Relaxed surfaces of CsRb3Hf4Ge3O16 (P1)

Miller indices refer to the conventional cell with roughly a = 8.3 Å, b = 8.3 Å, c = 8.3 Å, alpha = 90.2°, beta = 89.7°, gamma = 89.7°. A slab's termination, or an adsorbate's site, needn't be the most stable one. Unless it was free, the lattice is the bulk crystal's, which may come from another functional.

A (100) slab (2 Cs, 6 Ge, 8 Hf, 32 O and 6 Rb atoms), relaxed in r2SCAN with the first 22 atoms held:
54
Lattice="8.2481 0 0 0.0011 8.2603 0 0 0 32.9407" pbc="T T F"
Ge 4.129 0.026 13.262
Ge 0.014 4.167 13.29
Cs 4.346 4.078 13.409
O 7.304 0.979 14.224
O 0.959 7.319 14.23
O 1.106 3.249 14.303
O 7.223 5.116 14.331
O 5.04 7.169 14.26
O 3.156 0.989 14.358
Hf 1.125 1.234 14.422
Hf 7.084 7.145 14.442
Rb 2.94 6.93 16.216
O 1.061 1.009 16.461
O 7.177 7.238 16.48
Ge 8.153 0.08 17.415
Rb 7.751 4.596 17.868
O 7.214 1.194 18.367
O 0.981 7.313 18.379
Rb 2.876 1.546 18.661
Hf 7.064 1.239 20.394
Hf 1.107 7.163 20.43
O 3.135 7.386 20.447
O 6.291 6.329 9.42
Rb 8.081 4.177 9.698
Rb 4.118 8.09 9.655
O 7.004 0.86 10.141
O 0.826 7.073 10.143
Ge 7.338 7.383 10.215
O 3.243 7.263 12.138
O 7.261 7.318 12.133
Hf 7.088 1.293 12.158
O 7.204 3.277 12.197
O 1.039 5.113 12.233
Hf 1.262 7.123 12.171
O 0.919 0.962 12.306
O 5.065 1.118 12.278
O 0.906 5.122 20.394
O 0.845 0.954 20.497
O 7.13 3.252 20.474
O 7.154 7.296 20.511
O 4.999 1.141 20.57
Ge 8.21 4.162 21.543
Ge 4.052 0.071 21.601
Cs 4.222 3.874 22.201
Hf 6.985 7.115 22.444
O 7.179 0.928 22.466
O 1.02 3.228 22.535
O 7.125 5.117 22.547
O 0.817 7.29 22.474
O 3.053 1.022 22.648
O 4.962 7.226 22.641
Hf 0.999 1.212 22.943
O 1.015 0.919 24.759
Rb 2.892 7.401 24.899

A (100) slab (2 Cs, 6 Ge, 8 Hf, 32 O and 6 Rb atoms), relaxed in r2SCAN with the first 26 atoms held:
54
Lattice="8.2481 0 0 0.0011 8.2603 0 0 0 31.1855" pbc="T T F"
Hf 7.088 1.188 12.367
O 1.022 5.086 12.442
Hf 1.131 7.112 12.404
O 3.158 7.335 12.42
O 5.043 1.152 12.538
O 7.2 3.227 12.515
O 0.959 1.003 12.58
O 7.29 7.356 12.585
Ge 4.129 0.026 13.526
Ge 0.014 4.167 13.554
Cs 4.346 4.078 13.673
O 7.304 0.979 14.488
O 5.04 7.169 14.524
O 0.959 7.319 14.493
O 3.156 0.989 14.622
O 1.106 3.249 14.566
O 7.223 5.116 14.595
Hf 1.125 1.234 14.685
Hf 7.084 7.145 14.706
Rb 2.94 6.93 16.48
O 1.061 1.009 16.725
O 7.177 7.238 16.744
Ge 8.153 0.08 17.679
Rb 7.751 4.596 18.132
O 7.214 1.194 18.63
O 0.981 7.313 18.643
O 1.265 0.879 8.581
O 6.891 7.393 8.654
Rb 3.857 8.075 9.229
Ge 8.204 0.029 9.307
Rb 7.01 5.285 10.235
O 7.374 1.226 10.424
Rb 1.493 2.797 10.425
O 0.866 7.152 10.439
Rb 3.169 1.511 18.528
Hf 7.008 1.359 20.591
Hf 1.204 7.158 20.618
O 0.965 1.109 20.791
O 5.024 1.229 20.839
O 7.197 3.338 20.827
O 1.019 5.184 20.827
O 3.17 7.424 20.799
O 7.275 7.445 20.807
Ge 4.111 0.158 21.902
Ge 8.23 4.262 21.913
Cs 4.13 4.282 22.45
Hf 1.137 1.292 22.721
Hf 7.083 7.254 22.729
O 7.307 1.071 22.758
O 0.92 7.467 22.759
O 3.132 1.192 22.911
O 1.029 3.287 22.908
O 7.189 5.254 22.9
O 5.084 7.356 22.883

A (010) slab (4 Cs, 12 Ge, 16 Hf, 64 O and 12 Rb atoms), relaxed in r2SCAN with the first 42 atoms held:
108
Lattice="8.2901 0 0 -0.1017 16.5202 0 0 0 32.8808" pbc="T T F"
Rb 4.519 3.743 12.799
Rb 4.468 12.003 12.799
Ge 4.037 8.255 13.201
Ge 3.986 16.515 13.201
Ge 8.227 4.142 13.297
Ge 8.176 12.403 13.297
O 0.893 0.997 14.245
O 7.231 7.301 14.24
O 0.843 9.257 14.245
O 7.18 15.561 14.24
O 5.042 1.029 14.278
O 7.119 3.217 14.302
O 4.991 9.289 14.278
O 7.068 11.477 14.302
Hf 7.092 1.191 14.411
O 0.941 5.067 14.393
Hf 1.047 7.083 14.412
O 3.085 7.32 14.354
Hf 7.041 9.451 14.411
O 0.89 13.327 14.393
Hf 0.997 15.343 14.412
O 3.034 15.58 14.354
Rb 2.872 1.398 16.231
Rb 5.284 6.796 16.175
Rb 2.821 9.658 16.231
Rb 5.233 15.056 16.175
O 7.104 0.968 16.438
O 0.977 7.327 16.443
O 7.053 9.228 16.438
O 0.926 15.587 16.443
Ge 8.213 0.023 17.413
Ge 8.162 8.283 17.413
Cs 0.043 4.232 17.63
Cs -0.008 12.492 17.63
O 0.911 1.146 18.326
O 7.178 7.151 18.324
O 0.86 9.406 18.326
O 7.128 15.411 18.324
Hf 1.087 1.171 20.37
Hf 7.002 7.113 20.368
Hf 1.036 9.432 20.37
Hf 6.951 15.373 20.368
Cs 8.209 4.327 9.363
Cs 8.158 12.587 9.363
O 6.139 2.363 9.826
O 6.088 10.623 9.826
O 0.575 1.353 10.213
O 6.86 7.613 10.217
O 0.524 9.613 10.213
O 6.809 15.873 10.217
Ge 7.107 1.104 10.333
Ge 7.056 9.364 10.333
Hf 1.208 1.182 12.1
Hf 6.999 7.021 12.131
Hf 1.158 9.442 12.1
Hf 6.948 15.281 12.131
O 3.196 1.071 12.178
O 7.216 5.038 12.182
O 3.146 9.331 12.178
O 7.166 13.298 12.182
O 7.214 0.996 12.281
O 7.163 9.256 12.281
O 1.044 3.183 12.366
O 5.007 7.056 12.422
O 0.819 7.358 12.353
O 0.993 11.443 12.366
O 4.956 15.316 12.422
O 0.768 15.618 12.353
O 7.156 1.057 20.528
O 0.875 3.229 20.546
O 7.105 9.317 20.528
O 0.824 11.489 20.546
O 3.077 1.171 20.594
O 7.059 5.112 20.568
O 4.966 7.294 20.572
O 0.74 7.42 20.579
O 3.027 9.432 20.594
O 7.008 13.372 20.568
O 4.915 15.554 20.572
O 0.69 15.68 20.579
Rb 3.527 4.685 21.236
Rb 3.476 12.945 21.236
Ge 4.043 0.083 21.569
Ge 8.13 4.172 21.594
Ge 3.992 8.343 21.569
Ge 8.08 12.432 21.594
Hf 6.974 1.237 22.43
Hf 6.924 9.497 22.43
O 0.764 1.076 22.513
O 7.122 7.424 22.517
O 0.713 9.336 22.513
O 7.071 15.684 22.517
O 0.838 5.169 22.625
O 2.995 7.344 22.606
O 0.787 13.429 22.625
O 2.944 15.604 22.606
O 4.961 1.099 22.705
O 7.107 3.255 22.715
O 4.91 9.359 22.705
O 7.056 11.515 22.715
Hf 0.962 7.21 22.86
Hf 0.911 15.47 22.86
Rb 2.668 1.244 24.574
Rb 6.985 5.554 24.611
Rb 2.617 9.504 24.574
Rb 6.934 13.814 24.611
O 0.812 7.365 24.735
O 0.761 15.625 24.735
